Relaxed point defects in Ni2AlLi2Mg3O8 (P-1)

Each is one defect in a periodic cell, named by the atoms that it adds and removes. Nearby atoms may have rearranged, and its site needn't be the most stable one. Unless it was free, the lattice is the bulk crystal's, which may come from another functional.

One O vacancy (Al6Li12Mg18Ni12O47, net moment 20 μB), relaxed in r2SCAN+U:
95
Lattice="8.7225 1.6978 4.7523 -5.788 -10.1509 -0.0625 8.7401 -1.7548 -4.7648" pbc="T T T"
Mg 4.398 -9.355 -4.79
O 7.402 -2.55 -3.666
O 5.792 -10.213 -3.553
O 4.464 -7.661 -3.594
O 10.122 -2.444 -3.578
O 3.047 -10.243 -3.521
O 6.006 -5.273 -3.53
O 8.636 -5.216 -3.524
Li 2.919 -8.506 -2.5
Mg 4.406 -5.953 -2.431
Mg 10.193 -5.997 -2.414
Mg 2.945 -3.42 -2.406
Mg 8.777 -3.417 -2.398
Mg 7.282 -0.887 -2.377
Al 10.184 -0.91 -2.379
Li 8.931 -8.568 -2.286
Mg 5.721 -8.549 -2.327
Al 7.296 -5.763 -2.273
Li 5.835 -3.4 -2.333
Li 11.647 -3.442 -2.322
O 5.973 -6.779 -1.368
O 8.594 -6.783 -1.394
O -1.328 -9.481 -1.253
O 0.097 -6.731 -1.272
O 1.525 -4.362 -1.283
O 7.31 -4.286 -1.256
O 10.195 -4.297 -1.25
O 3.001 -1.679 -1.275
O 5.729 -1.672 -1.317
O 8.822 -1.696 -1.275
O 11.557 -1.695 -1.313
O 4.45 -9.52 -1.224
O 1.385 -9.366 -1.164
O 7.2 -9.379 -1.196
O 2.855 -6.62 -1.197
O 4.365 -4.286 -1.211
Li -1.494 -7.826 -0.216
Ni 11.659 -5.122 -0.051
Ni 0.085 -5.026 -0.1
Mg 4.401 -2.571 -0.053
Li 7.311 -2.607 -0.055
Li 13.048 -2.568 -0.102
Li 1.479 -2.545 -0.1
Mg 1.445 -7.616 -0.013
Mg 7.305 -7.632 -0.042
Li 10.279 -7.646 0.034
Ni 2.938 -5.098 -0.041
Ni 5.839 -5.092 -0.011
Ni 8.774 -5.098 -0.015
Mg 10.206 -2.595 -0.042
Ni 14.555 -0.053 -0.004
Ni 0.004 -0.006 0.001
Ni 2.908 -0.022 -0.003
Ni 5.82 -0.021 -0.005
Ni 8.719 -0.036 0.009
Ni 11.639 -0.038 -0.001
Li 4.371 -7.611 0.07
O 1.466 -5.906 1.129
O 7.322 -5.941 1.14
O 3.005 -3.582 1.117
O 4.463 -0.813 1.093
O 10.3 -0.829 1.099
O 2.849 -8.505 1.209
O 5.94 -8.517 1.227
O 8.689 -8.523 1.187
O 4.352 -5.834 1.207
O 8.859 -3.453 1.236
O 11.597 -3.452 1.219
O 5.743 -3.447 1.235
O 7.173 -0.696 1.184
O 13.016 -0.718 1.171
O 0.104 -8.481 1.25
O 10.231 -5.826 1.271
Li 5.86 -6.743 2.239
Mg -1.425 -9.293 2.309
Al 7.305 -9.32 2.3
Mg 2.931 -6.77 2.334
Mg 8.764 -6.776 2.305
Al 4.388 -4.269 2.339
Mg 7.296 -4.249 2.334
Al 10.203 -4.232 2.324
Mg 5.823 -1.714 2.349
Li 8.728 -1.75 2.369
Al 7.27 0.833 2.38
Mg 10.182 0.826 2.373
O 4.358 -2.673 3.406
O 1.563 -7.769 3.504
O 3.003 -5.047 3.454
O 5.752 -5.033 3.48
O 5.892 0.028 3.491
O 8.636 0.025 3.45
O 4.281 -7.674 3.6
O 7.269 -2.578 3.563
Ni 5.762 -3.344 4.657
Mg 7.284 -0.861 4.712
